Relaxed structures: amorphous SiO2/HfO2 with an oxide layer of 75% Dy and 25% V

Each slab has the added oxide between SiO2 below and HfO2 above. Learned potentials melted, quenched and relaxed it. DFT then relaxed only its middle, for up to 12 steps.

A slab (Dy6Hf24O110Si24V2), relaxed in r2SCAN:
166
Lattice="10.5 0 0 0 10.5 0 0 0 29" pbc="T T F"
O 4.544 0.043 5.24
O 7.251 0.693 5.156
O 0.292 7.362 5.187
O 1.915 9.595 5.312
O 9.718 9.804 5.272
O 3.735 7.748 5.381
O 5.562 2.706 5.63
O 0.119 4.393 5.605
Si 5.759 1.071 5.793
Si 0.486 8.895 5.756
Si 3.477 9.357 5.762
Si 8.717 0.44 5.888
O 9.642 1.796 5.886
O 4.323 5.068 5.886
Si 0.344 5.976 6.083
Si 3.5 6.407 6.343
Si 5.507 4.121 6.502
Si 10.071 3.192 6.599
O 6.832 5.11 6.633
O 1.92 6.02 6.561
O 9.479 6.137 7.013
O 5.866 0.78 7.389
O 8.721 3.647 7.364
O 0.529 8.757 7.391
O 3.595 9.379 7.391
O 8.28 10.356 7.36
Si 8.234 5.179 7.501
O 0.654 3.058 7.815
O 4.152 6.838 7.77
O 6.113 8.684 7.776
O 5.189 3.599 8.01
Si 6.819 10.139 8.043
Si 4.563 8.34 8.194
O 0.574 0.648 8.387
Si 0.458 9.596 8.763
Si 0.278 2.074 9.048
O 8.088 5.557 9.06
O 9.216 1.993 9.41
Si 5.266 3.092 9.548
O 7.162 10.46 9.581
O 6.692 2.399 9.733
O 1.716 9.147 9.665
O 9.65 9.337 9.727
O 4.502 8.6 9.802
O 3.949 2.189 9.905
Si 7.876 1.37 10.092
O 1.27 2.441 10.251
Si 8.409 5.916 10.592
O 5.391 4.255 10.673
Si 2.683 2.039 10.945
O 9.492 7.075 10.92
O 6.971 6.466 11.14
O 4.342 6.439 11.242
Si 9.506 8.705 11.244
Si 1.821 9.506 11.233
Si 4.251 8.018 11.288
O 2.463 0.47 11.445
O 8.835 4.595 11.455
O 8.238 1.212 11.62
Si 5.635 5.542 11.574
O 2.821 8.438 11.877
O 0.393 9.264 11.967
O 2.943 2.86 12.267
O 8.331 8.958 12.308
O 5.282 8.59 12.453
Si 8.868 4.181 13.03
O 5.962 5.478 13.126
O 5.125 0.624 13.367
Dy 7.354 0.953 13.458
O 7.701 3.147 13.509
O 10.355 3.681 13.488
Dy 7.334 7.409 13.55
Si 5.018 9.558 13.77
O 8.416 5.445 13.976
Dy 3.828 2.339 14.077
O 3.266 6.451 14.268
O 3.581 9.217 14.489
O 6.394 9.244 14.58
O 5.273 3.713 14.756
V 6.829 4.56 14.839
O 2.358 3.862 14.985
Si 2.895 7.766 15.043
V 0.666 3.728 15.083
O 8.596 7.999 15.327
O 1.354 8.203 15.336
Dy 1.446 10.433 15.473
O 6.352 6.028 15.584
O 7.285 1.006 15.694
O 0.36 2.167 15.823
O 3.108 1.353 15.879
O 0.076 5.013 15.921
Dy 4.056 5.21 15.914
O 7.377 3.699 16.177
O 9.917 10.297 16.244
Hf 7.818 9.594 16.304
O 3.585 7.503 16.507
Dy 10.128 7.156 16.646
Hf 6.81 2.116 17.419
O 4.85 3.254 17.409
O 6.2 8.854 17.439
O 1.73 0.104 17.632
O 2.296 5.144 17.621
Hf 10.22 1.316 17.683
O 8.492 5.825 17.802
O 5.213 0.782 17.913
Hf 3.378 1.715 17.923
O 8.717 8.367 17.937
O 8.208 0.493 17.953
O 5.061 5.976 18.006
O 9.044 2.871 18.081
Hf 6.89 7.004 18.191
Hf 3.045 6.911 18.328
O 1.297 2.48 18.422
O 1.228 7.857 18.413
O 6.796 3.194 19.182
Hf 8.57 4.439 19.238
Hf 5.275 9.716 19.249
Hf 1.738 4.193 19.331
Hf 5.104 4.308 19.276
Hf 1.771 9.581 19.345
O 3.617 8.495 19.381
O 3.493 3.095 19.522
Hf 8.389 9.64 19.458
O 10.353 0.056 19.626
O 3.357 0.417 19.727
O 10.432 5.122 19.778
O 6.88 5.628 19.829
O 6.811 8.282 19.766
O 3.313 5.622 19.917
O 6.832 0.342 19.959
O 1.633 4.383 21.496
O 5.133 4.381 21.494
O 8.63 4.384 21.497
O 1.634 9.634 21.493
O 5.131 9.63 21.495
O 8.63 9.633 21.492
O 1.633 1.66 21.689
O 5.132 1.657 21.689
O 8.631 1.659 21.688
O 1.631 6.909 21.687
O 5.132 6.906 21.689
O 8.631 6.908 21.688
Hf 3.381 0.543 21.98
Hf 6.881 0.543 21.979
Hf 10.382 0.546 21.976
Hf 3.38 5.792 21.977
Hf 6.881 5.792 21.98
Hf 10.381 5.794 21.98
Hf 1.633 3.129 23.08
Hf 5.133 3.127 23.078
Hf 8.632 3.128 23.079
Hf 1.633 8.379 23.076
Hf 5.132 8.376 23.078
Hf 8.632 8.379 23.076
O 10.381 9.672 23.445
O 3.382 1.979 23.506
O 6.882 1.978 23.505
O 10.382 1.98 23.504
O 3.383 4.42 23.451
O 6.879 4.419 23.452
O 10.382 4.422 23.452
O 3.381 7.228 23.502
O 6.882 7.228 23.505
O 10.382 7.231 23.503
O 3.381 9.669 23.452
O 6.882 9.67 23.451

A slab (Dy6Hf24O110Si24V2), relaxed in r2SCAN:
166
Lattice="10.5 0 0 0 10.5 0 0 0 29" pbc="T T F"
O 6.674 5.241 5.049
O 9.338 4.465 5.19
O 5.724 2.921 5.294
O 8.583 6.984 5.279
O 5.652 0.36 5.423
O 3.814 4.537 5.505
O 0.122 8.522 5.521
O 7.84 9.416 5.517
O 0.932 2.723 5.566
Si 5.435 4.437 5.748
Si 8.158 5.497 5.679
O 5.369 8.294 5.669
O 1.144 0.239 5.764
O 3.397 1.702 5.857
O 3.029 6.829 5.886
Si 9.041 8.372 5.935
Si 5.002 1.686 6.04
Si 0.051 3.935 6.144
Si 6.322 9.556 6.083
Si 1.845 1.586 6.266
O 1.177 5.092 6.366
O 2.973 9.179 6.411
Si 1.333 9.261 6.368
Si 2.759 5.348 6.467
Si 4.019 7.942 6.501
O 5.596 4.886 7.31
O 8.157 5.403 7.306
O 9.838 3.473 7.538
O 5.412 1.902 7.585
O 8.956 8.503 7.557
O 6.14 9.698 7.701
O 1.737 1.59 7.886
O 4.577 7.365 7.938
O 0.969 8.95 7.924
O 3.217 5.222 8.05
Si 8.679 4.283 8.357
Si 4.744 5.787 8.363
O 9.903 0.354 8.619
Si 5.713 0.527 8.565
Si 9.995 9.21 8.569
O 7.448 3.324 8.815
Si 0.669 1.275 9.113
O 6.874 1.053 9.521
O 9.407 4.843 9.71
O 4.634 10.403 9.659
O 5.32 5.791 9.826
O 0.011 2.504 9.909
O 9.898 8.576 10.014
Si 7.021 2.526 10.171
O 1.526 0.467 10.257
O 5.697 3.393 10.7
Si 10.4 3.945 10.665
O 1.457 4.498 10.672
Si 5.301 4.884 11.14
O 7.776 7.654 11.172
Si 4.863 9.964 11.222
Si 9.222 8.372 11.451
O 7.699 2.301 11.6
O 5.252 8.408 11.605
Si 2.119 0.786 11.718
O 2.617 2.335 11.783
O 3.823 4.726 11.775
O 6.04 0.313 11.889
Si 2.374 3.934 11.873
O 3.425 10.273 11.987
O 9.987 3.829 12.192
O 5.95 5.937 12.235
O 10.18 7.306 12.238
Si 6.523 7.506 12.172
O 9.111 9.717 12.312
O 1.22 0.386 12.995
V 6.564 1.669 13.032
O 1.993 4.458 13.349
O 2.179 7.476 13.296
O 6.414 3.467 13.578
Si 0.586 7.384 13.572
O 7.026 7.896 13.663
Dy 3.612 5.926 13.841
O 7.792 0.956 13.898
Hf 9.731 0.078 14.041
O 5.278 1.155 14.047
Dy 10.401 4.033 14.284
Dy 2.582 9.514 14.273
O 0.297 8.783 14.387
O 0.051 6.287 14.62
Dy 6.348 9.715 14.747
O 4.448 8.45 14.843
O 10.192 1.829 14.894
O 8.284 5.069 14.938
V 6.787 4.273 15.042
O 5.577 5.538 15.193
Dy 8.719 7.401 15.43
O 8.538 9.618 15.432
O 1.437 3.799 15.915
O 3.118 6.167 15.885
O 1.877 10.319 16.151
O 6.973 3.114 16.256
Hf 4.932 7.114 16.45
O 6.607 8.414 16.523
Dy 0.809 1.934 16.829
Hf 2.258 4.9 17.288
O 9.572 3.489 17.535
O 4.016 4.111 17.599
O 9.092 7.758 17.565
O 4.188 0.297 17.692
O 9.344 0.558 17.775
O 3.647 7.938 17.782
Hf 2.559 9.736 17.946
Hf 7.954 2.399 17.979
Hf 7.821 9.391 17.963
O 6.815 0.716 18.141
O 5.76 6.384 18.132
O 0.837 5.958 18.446
O 1.506 3.469 18.61
O 1.543 0.873 18.665
O 6.797 3.497 19.042
O 0.968 8.953 19.095
Hf 10.18 7.386 19.237
O 6.301 9.009 19.249
Hf 5.163 0.411 19.341
Hf 4.926 4.028 19.309
Hf 10.325 4.11 19.32
Hf 4.839 7.545 19.438
Hf 10.386 0.272 19.474
O 9.306 2.236 19.829
O 8.979 9.22 19.798
O 4.251 2.209 19.862
O 9.174 5.749 19.923
O 3.913 5.753 19.938
O 3.787 9.376 19.901
O 5.09 0.489 21.534
O 10.341 0.498 21.539
O 5.084 3.992 21.529
O 10.335 4.006 21.536
O 5.091 7.488 21.537
O 10.343 7.512 21.546
O 2.56 0.496 21.731
O 7.81 0.496 21.735
O 2.555 3.995 21.722
O 7.807 4.002 21.729
O 2.561 7.498 21.734
O 7.813 7.501 21.741
Hf 3.671 2.247 22.011
Hf 8.92 2.251 22.016
Hf 3.675 5.745 22.012
Hf 8.925 5.751 22.025
Hf 3.676 9.246 22.018
Hf 8.929 9.251 22.03
Hf 1.087 0.499 23.124
Hf 6.336 0.494 23.122
Hf 1.087 3.999 23.119
Hf 6.333 3.995 23.117
Hf 1.093 7.501 23.129
Hf 6.338 7.493 23.126
O 2.23 2.25 23.541
O 5.035 2.246 23.488
O 7.478 2.247 23.541
O 10.287 2.258 23.49
O 2.237 5.745 23.54
O 5.04 5.738 23.491
O 10.294 5.755 23.499
O 5.041 9.242 23.495
O 2.236 9.251 23.546
O 10.292 9.259 23.51
O 7.482 5.744 23.55
O 7.482 9.247 23.552

A slab (Dy6Hf24O110Si24V2), relaxed in r2SCAN:
166
Lattice="10.5 0 0 0 10.5 0 0 0 29" pbc="T T F"
O 9.456 5.36 5.219
O 6.75 5.894 5.24
O 4.896 7.964 5.214
O 4.37 0.25 5.515
O 0.571 7.324 5.515
O 1.628 4.806 5.601
O 2.514 9.02 5.616
O 4.18 5.397 5.673
Si 5.356 6.507 5.834
Si 4.083 9.208 5.939
O 6.089 2.103 5.981
O 3.513 2.834 5.96
Si 8.049 5.33 6.045
Si 0.357 5.767 5.954
O 0.042 10.028 5.969
Si 1.043 8.726 6.175
Si 4.574 1.642 6.333
Si 3.06 4.377 6.274
O 7.927 3.803 6.554
O 8.487 1.21 6.751
Si 7.349 2.369 6.962
Si 9.803 0.37 7.173
O 8.207 6.273 7.366
O 5.62 6.753 7.416
O 4.476 9.098 7.52
O 0.142 5.611 7.575
O 1.114 8.47 7.768
O 4.504 1.344 7.938
O 0.369 1.413 7.877
O 2.906 4.525 7.897
O 9.441 9.755 8.302
Si 4.758 7.742 8.354
O 6.78 2.412 8.498
Si 9.351 6.058 8.48
O 3.315 7.041 8.52
Si 0.017 8.71 8.925
Si 3.056 5.586 9.088
Si 5.441 1.752 9.164
O 9.562 7.441 9.212
Si 0.306 1.928 9.429
O 0.998 3.39 9.405
O 9.433 4.982 9.717
O 5.463 8.023 9.77
O 9.326 2.042 10.013
O 4.58 2.79 10.012
O 4.355 5.279 9.999
O 1.704 5.736 10.016
Si 0.475 4.646 10.219
O 5.882 0.649 10.266
O 1.308 1.087 10.374
O 0.659 8.907 10.383
Si 4.683 4.042 11.005
O 3.466 0.045 11.305
Si 5.296 7.84 11.392
Dy 8.114 2.796 11.608
Si 5.035 0.319 11.665
Si 2.032 0.642 11.726
O 6.139 4.113 11.723
O 0.524 4.543 11.803
O 3.853 7.364 11.831
Si 0.179 8.815 11.948
O 3.535 4.042 12.101
O 6.483 6.979 12.085
O 5.651 9.346 12.064
O 9.166 9.104 12.306
Dy 2.379 6.006 12.477
O 1.036 10.107 12.53
O 5.181 1.493 12.723
O 8.498 4.745 12.765
O 0.679 7.493 12.762
O 2.133 1.692 12.973
O 9.662 2.283 13.035
Hf 6.648 5.326 13.467
Dy 7.455 8.679 13.488
Hf 10.228 4.118 13.62
Dy 3.813 2.745 13.956
O 1.811 4.476 14.099
O 4.504 5.13 14.256
Dy 0.556 1.078 14.393
O 7.02 10.49 14.469
O 6.672 6.896 14.715
O 2.476 6.793 14.821
O 6.996 3.978 14.862
Dy 0.323 7.602 15.101
O 9.982 5.435 15.238
O 1.305 9.617 15.216
O 10.365 2.946 15.449
V 3.237 5.374 15.357
O 8.775 8.184 15.423
O 4.14 9.827 15.455
O 5.198 2.215 15.775
O 2.415 1.274 15.918
Hf 5.95 0.232 16.016
O 3.14 3.649 16.033
Si 2.665 10.146 15.993
Si 10.099 4.254 16.386
Hf 7.285 7.432 16.559
Hf 6.644 3.418 16.717
O 3.731 6.028 16.964
O 7.457 1.489 17.132
O 6.524 9.135 17.086
O 8.686 4.116 17.151
V 3.615 2.428 17.295
O 6.47 5.507 17.297
O 0.816 7.183 17.319
O 0.77 4.577 17.424
O 2.419 9.539 17.516
O 4.46 0.853 17.742
O 4.803 3.618 17.987
O 8.692 6.834 17.954
Hf 2.761 7.467 18.204
O 2.388 2.701 18.445
Si 10.171 7.222 18.486
O 4.744 7.783 18.585
Hf 4.951 5.54 18.735
O 7.145 3.296 19.006
Hf 8.075 1.534 19.057
Hf 8.265 4.926 19.106
O 10.39 8.624 19.175
Hf 1.06 4.091 19.31
Hf 4.555 9.86 19.25
Hf 1.225 10.12 19.322
O 9.777 3.391 19.468
O 2.892 5.779 19.465
O 10.026 0.775 19.563
O 10.255 5.964 19.586
O 6.447 0.55 19.669
O 2.986 0.603 19.776
O 6.605 5.973 19.764
O 2.719 8.635 19.771
O 1.236 4.736 21.335
O 4.743 4.737 21.337
O 8.237 4.733 21.338
O 1.236 9.986 21.335
O 4.746 9.986 21.336
O 8.237 9.984 21.339
O 1.235 2.01 21.527
O 4.738 2.011 21.529
O 8.235 2.009 21.535
O 1.238 7.261 21.527
O 4.74 7.261 21.53
O 8.238 7.26 21.533
Hf 2.988 0.897 21.819
Hf 6.487 0.894 21.824
Hf 9.985 0.894 21.821
Hf 2.988 6.147 21.819
Hf 6.489 6.144 21.823
Hf 9.987 6.145 21.82
Hf 1.237 3.481 22.917
Hf 4.738 3.48 22.919
Hf 8.236 3.48 22.922
Hf 1.239 8.731 22.917
Hf 4.741 8.731 22.919
Hf 8.239 8.73 22.922
O 2.986 2.333 23.343
O 6.484 2.33 23.349
O 9.988 2.332 23.346
O 2.986 4.773 23.288
O 6.487 4.771 23.296
O 9.986 4.773 23.293
O 2.988 7.583 23.344
O 6.489 7.58 23.348
O 9.991 7.582 23.345
O 2.989 10.023 23.287
O 6.488 10.021 23.297
O 9.988 10.023 23.294

A slab (Dy6Hf24O110Si24V2), relaxed in r2SCAN:
166
Lattice="10.5 0 0 0 10.5 0 0 0 29" pbc="T T F"
O 3.771 7.743 5.032
O 9.585 5.311 5.136
O 9.933 0.17 5.31
O 9.465 2.635 5.258
O 1.26 6.575 5.309
O 5.697 9.625 5.313
O 1.648 9.165 5.41
O 7.476 1.032 5.673
Si 2.315 7.725 5.728
O 9.752 8.157 5.689
O 6.062 6.858 5.803
Si 5.131 8.196 5.819
Si 10.224 6.617 5.874
Si 9.016 1.282 6.026
O 4.958 1.707 6.009
Si 0.182 9.459 6.026
Si 6.038 0.501 6.136
Si 9.757 3.975 6.064
O 5.662 4.224 6.377
O 0.708 3.971 6.781
Si 4.71 3.021 6.947
O 3.136 3.356 6.975
Si 5.891 5.716 6.977
O 8.655 4.036 7.252
O 2.402 7.455 7.338
O 9.818 6.382 7.445
O 4.741 8.423 7.39
O 9.345 1.273 7.647
O 0.458 9.829 7.602
O 6.136 0.165 7.695
Si 1.774 3.389 7.846
O 4.539 5.926 7.869
O 7.151 5.95 7.966
Si 8.667 5.42 8.086
Si 3.788 7.325 8.145
O 1.317 1.88 8.277
Si 0.189 0.711 8.436
O 5.104 2.772 8.492
O 8.377 9.541 8.767
Si 6.917 10.174 8.977
O 1.963 4.304 9.188
O 6.054 8.946 9.545
O 3.668 7.958 9.639
Si 5.367 1.703 9.726
O 8.736 5.137 9.701
O 4.437 0.363 9.752
O 6.886 1.078 9.829
O 10.355 0.179 9.948
Si 9.257 9.412 10.131
O 10.089 8.077 10.244
Si 4.655 9.306 10.391
Si 2.408 4.737 10.701
Dy 1.6 8.207 10.694
O 4.023 4.868 10.826
O 7.352 6.987 10.965
O 5.089 2.499 11.095
Si 7.966 5.486 11.133
O 1.723 6.165 11.155
O 3.235 9.539 11.287
O 8.18 9.485 11.37
O 6.612 4.591 11.54
Si 5.105 3.995 11.71
Si 7.035 8.357 11.751
O 5.494 8.906 11.793
O 1.939 1.32 11.881
O 1.782 3.863 11.899
O 9.082 5.341 12.287
Si 2.518 10.437 12.405
O 1.379 9.315 12.817
Dy 0.545 5.457 13.007
O 4.427 3.771 13.206
O 7.239 7.958 13.336
Hf 2.43 2.525 13.43
O 3.5 0.457 13.589
O 1.306 3.988 14.349
O 1.052 1.323 14.601
V 6.192 7.66 14.7
O 5.481 6.143 14.774
O 5.048 8.837 14.827
O 1.235 7.166 14.994
Dy 0.966 9.658 14.973
O 6.205 2.331 15.341
Dy 4.613 0.499 15.405
O 3.343 2.496 15.409
Dy 4.735 4.158 15.438
O 9.033 2.724 15.837
O 9.448 9.598 15.77
O 7.371 7.862 16.003
Dy 0.878 2.812 16.082
Si 1.339 6.222 16.264
O 6.766 10.379 16.334
V 7.482 2.756 16.395
O 0.007 5.257 16.385
Si 8.028 9.31 16.405
O 2.709 10.074 16.389
O 2.688 5.304 16.512
O 6.943 4.382 16.721
O 7.489 1.801 17.93
O 1.215 6.904 17.873
O 4.679 1.283 18.034
O 1.538 1.54 17.998
O 4.667 4.038 18.048
O 8.098 9.316 18.074
Hf 3.016 0.078 18.247
O 4.758 9.295 18.178
Hf 9.901 5.484 18.294
O 4.782 6.497 18.315
O 8.156 6.573 18.28
Hf 6.375 10.457 18.424
Hf 3.052 5.215 18.57
Hf 6.465 5.289 18.563
O 1.045 4.232 18.667
O 8.727 4.035 18.77
Hf 4.724 2.628 19.639
O 2.719 9.051 19.573
Hf 1.344 2.518 19.712
Hf 4.708 7.943 19.7
Hf 8.238 8.017 19.717
Hf 8.124 2.483 19.763
Hf 1.113 7.888 19.786
O 10.028 8.978 19.825
O 6.422 3.787 19.91
O 3.079 3.757 19.989
O 6.483 9.058 19.98
O 9.969 1.704 20.141
O 10.078 6.407 20.15
O 3.01 1.245 20.161
O 6.436 1.221 20.162
O 2.927 6.544 20.162
O 6.467 6.553 20.225
O 1.217 2.443 21.845
O 4.723 2.442 21.838
O 8.221 2.443 21.841
O 1.222 7.693 21.855
O 4.724 7.694 21.855
O 8.225 7.697 21.856
O 1.223 5.168 22.042
O 4.723 5.168 22.038
O 8.222 5.17 22.043
O 1.221 10.416 22.042
O 4.722 10.415 22.041
O 8.222 10.415 22.049
Hf 2.972 1.032 22.325
Hf 6.471 1.03 22.326
Hf 9.971 1.033 22.33
Hf 2.973 6.285 22.335
Hf 6.472 6.285 22.335
Hf 9.973 6.286 22.337
Hf 1.221 3.696 23.429
Hf 4.722 3.695 23.423
Hf 8.22 3.695 23.427
Hf 1.222 8.95 23.437
Hf 4.721 8.949 23.438
Hf 8.222 8.947 23.441
O 2.973 2.403 23.794
O 6.47 2.401 23.796
O 9.968 2.403 23.802
O 2.972 7.655 23.809
O 6.473 7.653 23.811
O 9.975 7.655 23.812
O 2.973 4.843 23.856
O 6.469 4.842 23.856
O 9.971 4.843 23.857
O 2.971 10.099 23.859
O 6.468 10.096 23.862
O 9.973 10.098 23.863

A slab (Dy6Hf24O110Si24V2), relaxed in r2SCAN:
166
Lattice="10.5 0 0 0 10.5 0 0 0 29" pbc="T T F"
O 0.125 0.099 5.035
O 0.422 7.996 5.092
O 2.744 9.601 5.242
O 8.546 9.056 5.338
O 8.246 1.367 5.459
Si 1.164 9.407 5.5
O 7.656 3.997 5.643
O 8.871 6.288 5.602
Si 9.131 0.048 5.741
Si 9.46 7.758 5.822
O 4.395 0.877 6.191
O 6.388 6.367 6.179
O 4.925 8.612 6.256
Si 7.792 2.586 6.449
Si 7.702 5.45 6.378
Si 3.871 9.848 6.426
O 3.899 6.18 6.899
Si 5.206 7.167 6.939
O 3.931 3.467 7.003
O 6.352 2.299 7.102
O 1.158 9.436 7.112
Si 4.771 2.083 7.235
O 9.299 10.493 7.371
O 9.624 7.905 7.458
O 8.867 2.793 7.66
Si 3.706 4.853 7.835
Si 10.282 9.322 7.918
O 7.91 5.144 7.983
O 3.472 9.816 8.014
O 2.251 5.004 8.533
O 5.641 7.363 8.504
O 4.45 1.598 8.748
Si 8.786 3.986 8.771
O 4.986 4.811 8.87
O 10.262 4.518 8.982
Si 4.038 0.172 9.356
O 0.732 6.889 9.485
O 0.06 9.393 9.515
Si 1.045 5.287 9.555
Si 5.271 6.22 9.589
O 5.431 10.033 9.917
O 8.138 3.465 10.146
O 3.803 6.541 10.201
Si 0.763 8.217 10.368
O 7.725 0.838 10.628
O 3.14 0.512 10.685
O 6.333 6.288 10.788
O 2.297 8.544 10.787
Si 6.59 10.241 11.033
O 1.244 4.909 11.084
Si 8.005 2.322 11.28
O 7.203 8.747 11.253
Si 3.363 7.481 11.401
Si 6.318 7.527 11.839
O 10.443 7.934 11.777
O 4.767 8.088 12.034
O 9.368 2.281 12.177
O 6.69 2.683 12.16
Si 2.924 0.945 12.271
O 1.491 1.748 12.346
O 5.995 0.209 12.478
O 4.132 1.986 12.735
O 2.707 6.816 12.697
Dy 0.782 5.784 12.916
Si 5.708 1.717 13.052
Si 0.193 2.307 13.132
O 6.87 6.937 13.194
V 9.736 8.566 13.341
O 2.879 10.239 13.345
O 8.586 9.733 13.417
O 0.459 3.8 13.787
O 9.267 6.915 13.998
O 0.477 9.151 14.201
Si 7.757 6.232 14.343
Dy 3.453 8.367 14.287
O 7.707 4.658 14.365
O 10.391 1.463 14.512
O 6.191 1.869 14.6
O 1.371 6.882 14.848
O 5.436 8.567 14.949
Dy 8.216 0.54 15.269
Dy 6.325 3.806 15.849
O 7.178 6.714 15.788
Dy 1.324 0.109 15.883
O 4.7 5.316 15.928
Dy 0.188 3.318 16.019
Si 6.381 8.123 16.135
O 2.928 9.15 16.214
O 8.555 2.455 16.309
V 0.675 6.395 16.302
O 9.687 5.452 16.387
O 7.59 9.187 16.354
O 2.011 2.14 16.532
O 1.741 5.141 16.698
O 9.824 10.307 16.662
O 0.477 7.596 17.475
O 5.523 7.948 17.54
Hf 3.766 5.349 17.596
O 4.87 3.41 17.712
O 4.627 0.428 18.014
O 7.356 4.056 18.006
O 7.328 0.544 18.072
Hf 3.612 9.128 18.116
O 2.049 0.154 18.154
Hf 3.263 2.005 18.21
O 2.909 7.192 18.228
Hf 8.77 9.448 18.19
Hf 8.5 2.216 18.317
O 8.054 7.415 18.307
O 10.088 3.557 18.366
Hf 8.76 5.558 18.38
O 2.604 3.897 18.546
O 9.754 0.859 19.017
O 5.121 5.713 19.156
O 10.359 5.798 19.502
Hf 1.265 7.355 19.485
Hf 6.323 7.462 19.493
O 10.342 8.917 19.489
Hf 5.952 0.392 19.619
Hf 5.909 3.844 19.581
Hf 1.063 4.05 19.745
O 5.04 9.045 19.731
Hf 0.889 0.144 19.799
O 4.844 2.133 19.861
O 1.868 2.053 20.005
O 7.394 2.289 20.036
O 2.348 9.067 20.04
O 7.514 9.261 19.989
O 7.493 5.594 20.054
O 2.204 5.663 20.178
O 4.011 0.385 21.682
O 9.263 0.386 21.694
O 4.011 3.892 21.687
O 9.262 3.889 21.695
O 4.01 7.385 21.684
O 9.264 7.383 21.694
O 1.484 0.385 21.88
O 6.736 0.386 21.884
O 1.481 3.889 21.874
O 6.737 3.887 21.884
O 1.481 7.382 21.88
O 6.735 7.386 21.886
Hf 2.6 2.138 22.162
Hf 7.853 2.136 22.174
Hf 2.602 5.636 22.166
Hf 7.853 5.638 22.178
Hf 2.599 9.134 22.164
Hf 7.851 9.136 22.176
Hf 0.018 0.384 23.275
Hf 5.261 0.385 23.268
Hf 0.019 3.885 23.275
Hf 5.265 3.886 23.271
Hf 0.016 7.383 23.278
Hf 5.261 7.386 23.272
O 3.968 2.137 23.636
O 9.223 2.136 23.649
O 3.967 5.645 23.645
O 3.968 9.137 23.637
O 9.224 9.137 23.647
O 1.166 2.138 23.691
O 6.41 2.136 23.695
O 1.165 5.631 23.698
O 6.409 5.634 23.7
O 9.22 5.642 23.654
O 1.166 9.133 23.697
O 6.41 9.136 23.7
